Relaxed structures from a DFT study of interstitial O at the Σ9 (221)[1-10] symmetric tilt grain boundary in CsCl-type RuAl

They can include metastable forms and reference structures, such as a clean host or a free molecule. Learned potentials proposed many of the starting structures, and made any amorphous part.

A periodic cell (Al72ORu72), relaxed in r2SCAN with the first 21 atoms held:
145
Lattice="6.328 6.328 0 -6.328 6.328 0 0 0 24.4298" pbc="T T T"
Al 0 2.816 0
Ru -2.109 4.213 0
Ru 2.109 4.213 0
Al -4.219 5.723 0
Al 0 5.723 0
Al 4.219 5.723 0
Al -2.109 9.144 0
Al 2.109 9.144 0
Ru 0 10.541 0
Ru -4.219 7.875 1.265
Ru 0 7.875 1.265
Ru 4.219 7.875 1.265
Al -2.109 6.27 1.67
Al 2.109 6.27 1.67
Al 0 12.598 1.67
Al -2.109 6.27 22.76
Al 2.109 6.27 22.76
Al 0 12.598 22.76
Ru -4.219 7.875 23.165
Ru 0 7.875 23.165
Ru 4.219 7.875 23.165
Ru -4.218 4.904 2.183
Ru 0 4.903 2.183
Ru 4.22 4.903 2.183
Al -2.109 3.623 2.645
Al 2.111 3.621 2.643
Al 0.001 9.95 2.645
Ru 0 2.117 2.936
Ru -2.107 8.445 2.936
Ru 2.111 8.444 2.934
Al -4.218 7.007 3.675
Al -0.001 7.006 3.677
Al 4.221 7.006 3.676
Ru 2.109 5.636 4.146
Ru -2.11 5.633 4.159
Ru 0.001 11.96 4.159
Al 0.001 4.194 4.639
Al -2.11 10.521 4.639
Al 2.109 10.511 4.633
Ru -2.106 2.813 5.081
Ru 2.109 2.812 5.074
Ru -0.004 9.141 5.081
Al 0.003 1.444 5.548
Al -2.113 7.772 5.548
Al 2.109 7.769 5.543
Ru -4.219 6.312 6.095
Ru -0.004 6.333 6.101
Ru 4.222 6.333 6.1
Al -2.102 4.873 6.65
Al 2.109 4.906 6.608
Al -0.007 11.202 6.65
Ru 0.016 3.507 7.11
Ru -2.125 9.836 7.11
Ru 2.11 9.833 7.108
Al -4.219 8.426 7.547
Al -2.102 2.137 7.564
Al -0.008 8.466 7.564
Ru -0.005 0.68 8.045
Ru -2.104 7.008 8.044
Ru 2.108 7.033 8.049
Al -4.219 5.63 8.522
Al 0.004 5.652 8.529
Al 4.213 5.654 8.528
Ru 2.109 4.167 9.125
Ru -2.092 4.211 9.262
Ru -0.022 10.541 9.265
Al 0.015 2.687 9.557
Al -2.127 9.012 9.556
Al 2.107 9.06 9.557
Ru -4.219 7.717 10.009
Ru -0.005 7.755 10.033
Ru 4.221 7.756 10.033
Al 2.109 6.464 10.513
Al -0.002 0.05 10.552
Al -2.106 6.376 10.551
Ru -4.216 4.793 10.945
Ru -0.06 4.762 10.954
Ru 4.284 4.761 10.952
O 2.11 4.728 11.16
Al -2.13 3.508 12.099
Al 0.022 9.836 12.102
Ru 0.001 2.132 12.227
Al -0.029 6.935 12.232
Al 4.246 6.935 12.232
Al -4.219 6.952 12.21
Ru 2.108 8.409 12.229
Ru -2.111 8.46 12.227
Al 2.109 3.493 12.605
Ru -4.22 4.783 13.47
Ru -0.116 4.782 13.528
Ru 4.334 4.782 13.526
Al 0.027 0.083 13.898
Al -2.137 6.41 13.898
Al 2.109 6.383 13.932
Ru -4.218 7.745 14.412
Ru -0.008 7.76 14.424
Ru 4.226 7.76 14.423
Al 0.027 2.705 14.891
Al -2.136 9.034 14.891
Al 2.109 9.043 14.865
Ru -2.094 4.217 15.167
Ru 2.109 4.237 15.205
Ru -0.014 10.545 15.167
Al -4.218 5.635 15.896
Al 0.014 5.669 15.924
Al 4.204 5.668 15.923
Ru 0.007 0.689 16.396
Ru -2.116 7.018 16.396
Ru 2.11 7.044 16.404
Al -2.101 2.143 16.875
Al 2.109 2.144 16.87
Al -0.008 8.47 16.875
Ru 0.002 3.518 17.321
Ru -2.112 9.846 17.321
Ru 2.109 9.845 17.315
Al -2.107 4.881 17.782
Al 2.109 4.895 17.792
Al -0.002 11.21 17.783
Ru -4.218 6.33 18.326
Ru -0.002 6.336 18.34
Ru 4.221 6.336 18.34
Al 0.002 1.453 18.887
Al -2.111 7.781 18.887
Al 2.109 7.782 18.894
Ru -2.11 2.821 19.349
Ru 2.109 2.821 19.346
Ru 0.001 9.149 19.349
Al 0 4.195 19.794
Al -2.11 10.523 19.794
Al 2.109 10.525 19.79
Ru -2.11 5.639 20.272
Ru 2.109 5.641 20.275
Ru 0 11.967 20.273
Al -4.219 7.013 20.751
Al -0.001 7.015 20.758
Al 4.219 7.015 20.758
Ru 0.002 2.119 21.497
Ru -2.112 8.447 21.497
Ru 2.109 8.45 21.501
Al -2.108 3.625 21.784
Al 2.109 3.625 21.783
Al -0.002 9.953 21.785
Ru -4.219 4.907 22.244
Ru 0 4.906 22.245
Ru 4.218 4.906 22.245

A periodic cell (Al72ORu72), relaxed in r2SCAN with the first 21 atoms held:
145
Lattice="6.328 6.328 0 -6.328 6.328 0 0 0 24.4298" pbc="T T T"
Al 0 2.816 0
Ru -2.109 4.213 0
Ru 2.109 4.213 0
Al -4.219 5.723 0
Al 0 5.723 0
Al 4.219 5.723 0
Al -2.109 9.144 0
Al 2.109 9.144 0
Ru 0 10.541 0
Ru -4.219 7.875 1.265
Ru 0 7.875 1.265
Ru 4.219 7.875 1.265
Al -2.109 6.27 1.67
Al 2.109 6.27 1.67
Al 0 12.598 1.67
Al -2.109 6.27 22.76
Al 2.109 6.27 22.76
Al 0 12.598 22.76
Ru -4.219 7.875 23.165
Ru 0 7.875 23.165
Ru 4.219 7.875 23.165
Ru -4.219 4.908 2.186
Ru -0.001 4.907 2.185
Ru 4.219 4.907 2.185
Al -2.108 3.625 2.645
Al 2.11 3.626 2.647
Al -0.001 9.953 2.645
Ru 0.003 2.12 2.933
Ru -2.111 8.447 2.933
Ru 2.109 8.45 2.93
Al -4.22 7.013 3.68
Al -0.001 7.015 3.672
Al 4.218 7.015 3.672
Ru -2.111 5.64 4.157
Ru 2.108 5.642 4.154
Ru -0.001 11.968 4.157
Al -0.001 4.196 4.637
Al -2.112 10.524 4.636
Al 2.107 10.526 4.64
Ru -2.112 2.822 5.08
Ru 2.107 2.822 5.084
Ru -0.002 9.15 5.081
Al -0.001 1.453 5.544
Al -2.113 7.781 5.544
Al 2.107 7.782 5.537
Ru -4.221 6.33 6.105
Ru -0.004 6.336 6.09
Ru 4.219 6.336 6.09
Al -2.109 4.882 6.647
Al 2.107 4.896 6.638
Al -0.004 11.21 6.648
Ru 0 3.517 7.109
Ru -2.114 9.845 7.109
Ru 2.108 9.844 7.116
Al -2.104 2.141 7.555
Al 2.106 2.143 7.56
Al -0.01 8.47 7.555
Ru 0.003 0.689 8.036
Ru -2.118 7.017 8.035
Ru 2.106 7.044 8.028
Al -4.222 5.634 8.535
Al 0.011 5.669 8.507
Al 4.201 5.669 8.507
Ru 2.105 4.235 9.225
Ru -2.098 4.216 9.262
Ru -0.019 10.544 9.263
Al 0.022 2.705 9.54
Al -2.14 9.033 9.54
Al 2.105 9.044 9.566
Ru -4.222 7.744 10.017
Ru -0.011 7.76 10.007
Ru 4.222 7.76 10.007
Al 0.024 0.081 10.534
Al -2.14 6.41 10.532
Al 2.105 6.383 10.499
Ru -0.119 4.783 10.904
Ru 4.33 4.783 10.903
Ru -4.219 4.783 10.962
Al 2.105 3.492 11.828
Ru -0.003 2.132 12.203
Al -0.033 6.936 12.198
Al 4.242 6.936 12.198
Al -4.223 6.953 12.219
Ru 2.104 8.41 12.203
Ru -2.115 8.46 12.203
Al -2.134 3.508 12.33
Al 0.016 9.838 12.321
O 2.105 4.73 13.269
Ru -4.224 4.794 13.487
Ru -0.067 4.764 13.476
Ru 4.277 4.764 13.477
Al -0.007 0.053 13.879
Al -2.112 6.38 13.879
Al 2.105 6.465 13.918
Ru -4.223 7.721 14.42
Ru -0.008 7.758 14.397
Ru 4.218 7.758 14.396
Al 0.012 2.689 14.874
Al -2.129 9.016 14.874
Al 2.106 9.06 14.874
Ru -2.095 4.215 15.165
Ru -0.022 10.543 15.162
Ru 2.106 4.17 15.305
Al -4.222 5.634 15.909
Al 0.001 5.654 15.901
Al 4.21 5.654 15.901
Ru -0.009 0.683 16.387
Ru -2.107 7.011 16.387
Ru 2.106 7.035 16.383
Al -2.106 2.141 16.865
Al -4.222 8.428 16.883
Al -0.011 8.469 16.865
Ru 0.013 3.509 17.321
Ru -2.129 9.838 17.32
Ru 2.105 9.837 17.322
Al -2.105 4.875 17.78
Al 2.106 4.908 17.822
Al -0.01 11.203 17.779
Ru -4.222 6.313 18.336
Ru -0.007 6.335 18.329
Ru 4.22 6.335 18.329
Al 0.001 1.445 18.883
Al -2.116 7.773 18.882
Al 2.107 7.771 18.887
Ru -2.108 2.814 19.348
Ru -0.006 9.141 19.348
Ru 2.107 2.812 19.356
Al -0.002 4.194 19.791
Al -2.113 10.522 19.791
Al 2.107 10.511 19.797
Ru -2.113 5.633 20.27
Ru 2.107 5.637 20.284
Ru -0.002 11.961 20.27
Al -4.221 7.008 20.756
Al -0.005 7.007 20.753
Al 4.218 7.007 20.753
Ru -0.003 2.117 21.494
Ru -2.11 8.445 21.495
Ru 2.107 8.443 21.496
Al -2.111 3.622 21.784
Al 2.107 3.622 21.787
Al -0.001 9.951 21.784
Ru -4.22 4.905 22.246
Ru -0.002 4.903 22.246
Ru 4.218 4.903 22.246

A periodic cell (Al72ORu72), relaxed in r2SCAN with the first 21 atoms held:
145
Lattice="6.328 6.328 0 -6.328 6.328 0 0 0 24.4298" pbc="T T T"
Al 0 2.816 0
Ru -2.109 4.213 0
Ru 2.109 4.213 0
Al -4.219 5.723 0
Al 0 5.723 0
Al 4.219 5.723 0
Al -2.109 9.144 0
Al 2.109 9.144 0
Ru 0 10.541 0
Ru -4.219 7.875 1.265
Ru 0 7.875 1.265
Ru 4.219 7.875 1.265
Al -2.109 6.27 1.67
Al 2.109 6.27 1.67
Al 0 12.598 1.67
Al -2.109 6.27 22.76
Al 2.109 6.27 22.76
Al 0 12.598 22.76
Ru -4.219 7.875 23.165
Ru 0 7.875 23.165
Ru 4.219 7.875 23.165
Ru -4.218 4.905 2.185
Ru 0 4.907 2.186
Ru 4.219 4.906 2.186
Al -2.109 3.624 2.645
Al 2.111 3.625 2.644
Al 0.001 9.951 2.648
Ru 0.002 2.119 2.931
Ru -2.107 8.446 2.934
Ru 2.11 8.446 2.934
Al -4.217 7.01 3.676
Al 0.001 7.011 3.68
Al 4.218 7.01 3.677
Ru -2.109 5.637 4.159
Ru 2.109 5.637 4.159
Ru 0 11.965 4.156
Al 0 4.195 4.637
Al -2.108 10.52 4.641
Al 2.108 10.519 4.639
Ru -2.11 2.819 5.081
Ru 2.11 2.819 5.078
Ru 0 9.144 5.085
Al 0 1.45 5.533
Al 2.109 7.775 5.55
Al -2.109 7.774 5.55
Ru -4.216 6.327 6.096
Ru -0.001 6.326 6.105
Ru 4.217 6.327 6.099
Al 0 11.21 6.642
Al -2.112 4.879 6.654
Al 2.112 4.877 6.652
Ru -0.001 3.513 7.11
Ru -2.107 9.837 7.117
Ru 2.108 9.839 7.117
Al 2.114 2.137 7.546
Al -2.115 2.137 7.552
Al 0 8.454 7.563
Ru -0.001 0.707 8.017
Ru -2.11 7.013 8.049
Ru 2.109 7.01 8.044
Al -0.004 5.634 8.53
Al 4.224 5.648 8.527
Al -4.231 5.661 8.526
Ru 0.01 10.535 9.226
Ru -2.124 4.202 9.28
Ru 2.107 4.202 9.273
Al -0.007 2.708 9.539
Al 2.08 9.02 9.548
Al -2.077 9.041 9.553
Ru -0.004 7.733 10.031
Ru -4.202 7.788 10.012
Ru 4.211 7.769 10.023
Al -0.022 0.029 10.414
Al -2.105 6.395 10.548
Al 2.095 6.388 10.54
Ru -4.135 4.754 10.93
Ru 0 4.767 10.947
Ru 4.156 4.778 10.946
Al -0.018 9.76 11.963
Ru -0.005 2.233 12.218
O -6.126 6.439 12.215
Al -4.224 6.923 12.214
Al -0.005 6.914 12.223
Al 4.168 6.937 12.215
Ru -2.121 8.431 12.22
Ru 2.099 8.44 12.218
Al -2.126 3.532 12.265
Al 2.124 3.539 12.253
Ru -4.188 4.75 13.501
Ru -0.001 4.775 13.489
Ru 4.202 4.77 13.489
Al -2.117 6.386 13.887
Al 2.106 6.384 13.896
Al -0.02 0.052 14.017
Ru -0.003 7.741 14.41
Ru -4.205 7.789 14.417
Ru 4.215 7.771 14.407
Al -0.004 2.719 14.896
Al -2.089 9.032 14.881
Al 2.095 9.019 14.884
Ru -2.124 4.21 15.159
Ru 2.116 4.21 15.162
Ru 0.008 10.529 15.171
Al -0.001 5.642 15.902
Al 4.223 5.649 15.904
Al -4.228 5.659 15.903
Ru 0 0.708 16.415
Ru -2.112 7.013 16.387
Ru 2.112 7.013 16.39
Al -2.113 2.141 16.877
Al 2.113 2.141 16.883
Al 0.001 8.455 16.873
Ru 0 3.516 17.32
Ru -2.107 9.84 17.314
Ru 2.107 9.842 17.314
Al -2.111 4.879 17.779
Al 2.112 4.878 17.78
Al 0 11.206 17.777
Ru -4.218 6.328 18.331
Ru 0 6.326 18.328
Ru 4.219 6.329 18.33
Al 0 1.453 18.897
Al -2.109 7.776 18.883
Al 2.109 7.777 18.883
Ru -2.111 2.818 19.349
Ru 0 9.146 19.346
Ru 2.112 2.818 19.352
Al 0 4.193 19.793
Al -2.109 10.521 19.79
Al 2.109 10.52 19.791
Ru -2.109 5.637 20.271
Ru 2.108 5.637 20.271
Ru 0 11.965 20.271
Al -4.218 7.01 20.754
Al 0 7.013 20.751
Al 4.217 7.011 20.753
Ru 0 2.119 21.499
Ru -2.109 8.446 21.499
Ru 2.109 8.446 21.498
Al -2.109 3.625 21.784
Al 2.11 3.625 21.785
Al 0 9.952 21.782
Ru -4.219 4.905 22.244
Ru 0 4.907 22.244
Ru 4.219 4.906 22.244

A periodic cell (Al72ORu72), relaxed in r2SCAN with the first 21 atoms held:
145
Lattice="6.328 6.328 0 -6.328 6.328 0 0 0 24.4298" pbc="T T T"
Al 0 2.816 0
Ru -2.109 4.213 0
Ru 2.109 4.213 0
Al -4.219 5.723 0
Al 0 5.723 0
Al 4.219 5.723 0
Al -2.109 9.144 0
Al 2.109 9.144 0
Ru 0 10.541 0
Ru -4.219 7.875 1.265
Ru 0 7.875 1.265
Ru 4.219 7.875 1.265
Al -2.109 6.27 1.67
Al 2.109 6.27 1.67
Al 0 12.598 1.67
Al -2.109 6.27 22.76
Al 2.109 6.27 22.76
Al 0 12.598 22.76
Ru -4.219 7.875 23.165
Ru 0 7.875 23.165
Ru 4.219 7.875 23.165
Ru -4.213 4.905 2.182
Ru 0.004 4.905 2.181
Ru 4.223 4.905 2.178
Al -2.102 3.623 2.64
Al 2.115 3.626 2.637
Al 0.007 9.955 2.638
Ru 0.009 2.119 2.929
Ru -2.1 8.446 2.925
Ru 2.115 8.447 2.924
Al -4.208 7.008 3.671
Al 0.008 7.009 3.669
Al 4.228 7.01 3.664
Ru -2.1 5.634 4.15
Ru 2.117 5.638 4.147
Ru 0.011 11.966 4.152
Al 0.01 4.19 4.63
Al -2.098 10.524 4.618
Al 2.121 10.519 4.63
Ru -2.098 2.814 5.072
Ru 2.124 2.818 5.066
Ru 0.013 9.147 5.066
Al 0.016 1.451 5.537
Al -2.098 7.772 5.527
Al 2.12 7.778 5.527
Ru -4.203 6.32 6.091
Ru 0.009 6.329 6.087
Ru 4.234 6.335 6.076
Al -2.095 4.87 6.634
Al 2.119 4.89 6.626
Al 0.016 11.211 6.64
Ru 0.013 3.513 7.099
Ru -2.094 9.84 7.07
Ru 2.122 9.839 7.105
Al 2.119 2.124 7.527
Al 0.005 8.459 7.535
Al -2.091 2.14 7.554
Ru 0.015 0.693 8.023
Ru -2.093 7.001 8.016
Ru 2.113 7.044 8.014
Al -4.203 5.628 8.523
Al 0.014 5.66 8.522
Al 4.205 5.66 8.47
Ru 2.105 4.212 9.149
Ru -2.073 4.212 9.23
Ru -0.013 10.534 9.255
Al -2.139 9.013 9.461
Al 0.034 2.709 9.55
Al 2.148 9.049 9.566
Ru -4.185 7.719 9.979
Ru 4.242 7.735 10.007
Ru 0.004 7.795 10.015
Al 0.06 0.091 10.516
Al -2.079 6.372 10.537
Al 2.122 6.375 10.461
Ru 4.382 4.799 10.82
Ru 0.042 4.785 10.935
Ru -4.217 4.795 10.956
Al -2.13 3.515 12.018
O 3.168 3.92 12.083
Ru -0.056 2.078 12.203
Al 0.064 6.912 12.196
Al 4.223 6.925 12.213
Al -4.224 6.961 12.202
Ru 2.139 8.387 12.215
Ru -2.079 8.516 12.193
Al 0.105 9.833 12.331
Al 1.764 3.437 12.977
Ru -4.179 4.795 13.492
Ru -0.173 4.823 13.5
Ru 4.323 4.789 13.498
Al 0.016 0.056 13.896
Al -2.136 6.445 13.891
Al 2.082 6.332 13.953
Ru -4.24 7.722 14.428
Ru 4.208 7.732 14.422
Ru -0.029 7.773 14.385
Al -0.027 2.722 14.919
Al 2.092 9.024 14.863
Al -2.166 9.053 14.945
Ru -2.146 4.21 15.176
Ru -0.023 10.538 15.185
Ru 2.079 4.224 15.343
Al -4.248 5.625 15.927
Al 4.195 5.638 15.907
Al -0.019 5.659 15.919
Ru -0.018 0.691 16.405
Ru -2.131 7.015 16.397
Ru 2.089 7.03 16.409
Al -2.123 2.138 16.875
Al 2.09 2.123 16.899
Al -0.023 8.459 16.874
Ru -0.019 3.516 17.347
Ru 2.092 9.835 17.332
Ru -2.123 9.84 17.352
Al -2.125 4.877 17.788
Al 2.094 4.899 17.838
Al -0.014 11.206 17.79
Ru -4.231 6.322 18.347
Ru -0.021 6.332 18.345
Ru 4.214 6.332 18.336
Al -0.01 1.448 18.894
Al -2.122 7.773 18.894
Al 2.099 7.769 18.897
Ru -2.123 2.816 19.358
Ru 2.098 2.813 19.367
Ru -0.007 9.142 19.356
Al -0.011 4.192 19.805
Al -2.118 10.523 19.806
Al 2.099 10.517 19.802
Ru -2.119 5.634 20.278
Ru 2.1 5.638 20.291
Ru -0.007 11.963 20.278
Al -4.227 7.006 20.763
Al -0.011 7.01 20.762
Al 4.212 7.008 20.757
Ru -0.008 2.117 21.501
Ru -2.116 8.446 21.502
Ru 2.103 8.445 21.504
Al -2.115 3.624 21.79
Al 2.103 3.624 21.794
Al -0.005 9.951 21.788
Ru -4.223 4.902 22.249
Ru -0.005 4.904 22.25
Ru 4.215 4.903 22.25

A periodic cell (Al72ORu72), relaxed in r2SCAN with the first 21 atoms held:
145
Lattice="6.328 6.328 0 -6.328 6.328 0 0 0 24.4298" pbc="T T T"
Al 0 2.816 0
Ru -2.109 4.213 0
Ru 2.109 4.213 0
Al -4.219 5.723 0
Al 0 5.723 0
Al 4.219 5.723 0
Al -2.109 9.144 0
Al 2.109 9.144 0
Ru 0 10.541 0
Ru -4.219 7.875 1.265
Ru 0 7.875 1.265
Ru 4.219 7.875 1.265
Al -2.109 6.27 1.67
Al 2.109 6.27 1.67
Al 0 12.598 1.67
Al -2.109 6.27 22.76
Al 2.109 6.27 22.76
Al 0 12.598 22.76
Ru -4.219 7.875 23.165
Ru 0 7.875 23.165
Ru 4.219 7.875 23.165
Ru -4.222 4.903 2.184
Ru -0.003 4.905 2.181
Ru 4.217 4.904 2.185
Al -2.114 3.625 2.643
Al 2.107 3.623 2.644
Al -0.002 9.949 2.647
Ru -0.005 2.118 2.929
Ru -2.112 8.445 2.933
Ru 2.107 8.445 2.933
Al -4.225 7.008 3.671
Al -0.006 7.009 3.678
Al 4.214 7.008 3.678
Ru -2.119 5.638 4.155
Ru 2.105 5.638 4.15
Ru -0.006 11.96 4.155
Al -0.008 4.197 4.623
Al -2.118 10.518 4.64
Al 2.1 10.514 4.637
Ru -2.119 2.818 5.075
Ru 2.1 2.813 5.077
Ru -0.012 9.141 5.085
Al -0.011 1.443 5.535
Al 2.099 7.769 5.547
Al -2.121 7.772 5.554
Ru -4.233 6.324 6.093
Ru -0.017 6.327 6.101
Ru 4.215 6.325 6.1
Al -2.128 4.889 6.649
Al 2.099 4.885 6.62
Al -0.013 11.196 6.645
Ru -0.014 3.515 7.077
Ru -2.13 9.84 7.118
Ru 2.098 9.832 7.11
Al 4.198 8.457 7.543
Al 2.093 2.122 7.55
Al -0.014 8.454 7.564
Ru -0.011 0.677 8.031
Ru 2.102 6.997 8.038
Ru -2.141 7.022 8.059
Al -4.242 5.645 8.524
Al -0.022 5.637 8.519
Al 4.212 5.637 8.54
Ru -2.143 4.221 9.244
Ru 2.119 4.207 9.223
Ru -0.001 10.53 9.244
Al -0.081 2.714 9.427
Al 2.091 9.021 9.546
Al -2.081 9.044 9.563
Ru -0.007 7.715 10.024
Ru 4.223 7.765 10.015
Ru -4.235 7.791 10.062
Al -0.01 0.033 10.528
Al -2.13 6.386 10.538
Al 2.131 6.396 10.521
Ru -4.213 4.766 10.936
Ru -0.016 4.777 10.923
Ru 4.255 4.794 10.965
O 1.482 3.323 11.114
Ru 0.006 2.138 12.214
Al -4.175 6.862 12.232
Al 0.012 6.916 12.22
Al 4.22 6.946 12.207
Ru -2.079 8.41 12.217
Ru 2.112 8.447 12.211
Al 0.011 9.84 12.172
Al -2.114 3.525 12.268
Al 2.231 3.499 12.806
Ru -4.222 4.758 13.508
Ru -0.034 4.796 13.499
Ru 4.312 4.816 13.494
Al 0.022 0.084 13.89
Al -2.094 6.385 13.91
Al 2.131 6.356 13.908
Ru -4.201 7.746 14.403
Ru 0.017 7.756 14.41
Ru 4.246 7.763 14.394
Al 0.034 2.73 14.888
Al 2.13 9.015 14.881
Al -2.103 9.057 14.879
Ru -2.105 4.209 15.186
Ru 0.033 10.545 15.175
Ru 2.126 4.238 15.277
Al -4.198 5.646 15.916
Al 0.01 5.657 15.908
Al 4.235 5.658 15.911
Ru 0.018 0.7 16.386
Ru -2.097 7.032 16.392
Ru 2.127 7.026 16.398
Al -2.093 2.138 16.867
Al 2.121 2.14 16.874
Al 0.013 8.47 16.867
Ru 0.009 3.517 17.329
Ru -2.094 9.846 17.325
Ru 2.122 9.843 17.324
Al -2.098 4.888 17.782
Al 2.122 4.894 17.812
Al 0.014 11.214 17.78
Ru -4.208 6.334 18.335
Ru 0.007 6.336 18.334
Ru 4.235 6.336 18.335
Al 0.011 1.451 18.885
Al -2.1 7.781 18.887
Al 2.12 7.777 18.889
Ru -2.102 2.82 19.348
Ru 0.012 9.147 19.349
Ru 2.119 2.818 19.354
Al 0.008 4.196 19.794
Al -2.1 10.523 19.794
Al 2.117 10.524 19.793
Ru -2.103 5.639 20.273
Ru 2.117 5.64 20.28
Ru 0.007 11.966 20.272
Al -4.212 7.011 20.757
Al 0.007 7.013 20.755
Al 4.226 7.013 20.756
Ru 0.005 2.119 21.497
Ru -2.104 8.447 21.498
Ru 2.115 8.448 21.499
Al -2.105 3.624 21.784
Al 2.114 3.624 21.787
Al 0.005 9.952 21.784
Ru -4.215 4.906 22.245
Ru 0.003 4.906 22.245
Ru 4.222 4.905 22.246

A periodic cell (Al72ORu72), relaxed in r2SCAN with the first 21 atoms held:
145
Lattice="6.328 6.328 0 -6.328 6.328 0 0 0 24.4298" pbc="T T T"
Al 0 2.816 0
Ru -2.109 4.213 0
Ru 2.109 4.213 0
Al -4.219 5.723 0
Al 0 5.723 0
Al 4.219 5.723 0
Al -2.109 9.144 0
Al 2.109 9.144 0
Ru 0 10.541 0
Ru -4.219 7.875 1.265
Ru 0 7.875 1.265
Ru 4.219 7.875 1.265
Al -2.109 6.27 1.67
Al 2.109 6.27 1.67
Al 0 12.598 1.67
Al -2.109 6.27 22.76
Al 2.109 6.27 22.76
Al 0 12.598 22.76
Ru -4.219 7.875 23.165
Ru 0 7.875 23.165
Ru 4.219 7.875 23.165
Ru -4.217 4.906 2.179
Ru 0.009 4.903 2.181
Ru 4.226 4.901 2.189
Al -2.101 3.625 2.634
Al 2.119 3.615 2.659
Al 0.008 9.95 2.658
Ru 0.005 2.115 2.936
Ru -2.096 8.445 2.94
Ru 2.124 8.446 2.93
Al -4.216 7.01 3.688
Al 0.016 7.019 3.674
Al 4.233 6.987 3.676
Ru -2.103 5.651 4.119
Ru 2.118 5.629 4.16
Ru 0.016 11.963 4.171
Al 0.037 4.18 4.622
Al 2.128 10.517 4.612
Al -2.102 10.511 4.652
Ru -2.1 2.798 5.065
Ru 2.118 2.798 5.11
Ru 0.023 9.148 5.108
Al -2.082 7.77 5.545
Al 2.133 7.767 5.535
Al 0.005 1.435 5.562
Ru -4.232 6.332 6.116
Ru 0.038 6.347 6.094
Ru 4.216 6.316 6.108
Al -1.892 4.852 6.416
Al 2.121 4.892 6.668
Al -0.043 11.216 6.674
Ru 0.014 3.504 7.138
Ru -2.119 9.819 7.147
Ru 2.089 9.808 7.111
Al -2.095 2.11 7.54
Al 2.093 2.142 7.608
Al -0.015 8.463 7.584
O -3.102 5.2 7.71
Ru -0.042 0.706 8.068
Ru -2.099 7.052 8.1
Ru 2.113 7.069 8.058
Al 0.056 5.663 8.512
Al 4.186 5.655 8.548
Al -4.478 5.707 8.764
Ru -2.058 4.191 9.309
Ru 2.084 4.235 9.28
Ru -0.06 10.532 9.278
Al 0.017 2.698 9.579
Al -2.15 9.053 9.608
Al 2.042 9.06 9.633
Ru -0.041 7.734 10.036
Ru 4.192 7.813 10.04
Ru -4.233 7.773 10.083
Al -0.047 0.057 10.6
Al -2.161 6.387 10.633
Al 2.096 6.405 10.55
Ru -0.071 4.78 10.941
Ru -4.217 4.779 11.048
Ru 4.205 4.807 10.976
Ru -0.022 2.125 12.243
Al 2.08 3.538 12.162
Al -0.025 6.943 12.235
Al 4.186 6.953 12.226
Ru -2.136 8.46 12.248
Al -0.023 9.855 12.196
Al -2.139 3.519 12.328
Al -4.255 6.944 12.263
Ru 2.077 8.447 12.251
Ru -0.011 4.792 13.48
Ru 4.195 4.791 13.506
Ru -4.25 4.798 13.561
Al -0.036 0.078 13.906
Al -2.124 6.395 13.908
Al 2.084 6.386 13.903
Ru -4.241 7.758 14.443
Ru -0.02 7.757 14.425
Ru 4.193 7.758 14.419
Al -0.029 2.723 14.881
Al -2.125 9.038 14.887
Al 2.09 9.027 14.898
Ru -2.14 4.226 15.183
Ru 2.096 4.209 15.168
Ru -0.017 10.551 15.165
Al -0.018 5.643 15.901
Al -4.237 5.666 15.945
Al 4.2 5.652 15.914
Ru -0.022 0.704 16.398
Ru -2.12 7.027 16.401
Ru 2.09 7.019 16.399
Al -2.129 2.143 16.875
Al 2.094 2.14 16.887
Al -0.014 8.472 16.876
Ru -0.016 3.516 17.32
Ru -2.123 9.845 17.322
Ru 2.093 9.846 17.324
Al -2.124 4.886 17.786
Al 2.095 4.881 17.781
Al -0.015 11.215 17.782
Ru -4.233 6.335 18.349
Ru -0.013 6.332 18.329
Ru 4.205 6.333 18.334
Al -0.013 1.454 18.891
Al -2.12 7.782 18.892
Al 2.097 7.781 18.89
Ru -2.121 2.82 19.35
Ru 2.098 2.822 19.354
Ru -0.011 9.149 19.35
Al -0.011 4.197 19.793
Al -2.119 10.524 19.794
Al 2.099 10.521 19.797
Ru -2.119 5.64 20.274
Ru 2.099 5.639 20.273
Ru -0.01 11.968 20.273
Al -4.228 7.015 20.762
Al -0.009 7.013 20.753
Al 4.209 7.014 20.755
Ru -0.009 2.122 21.502
Ru -2.116 8.449 21.503
Ru 2.101 8.447 21.501
Al -2.117 3.626 21.785
Al 2.103 3.627 21.788
Al -0.006 9.954 21.785
Ru -4.223 4.907 22.246
Ru -0.005 4.908 22.244
Ru 4.214 4.908 22.245
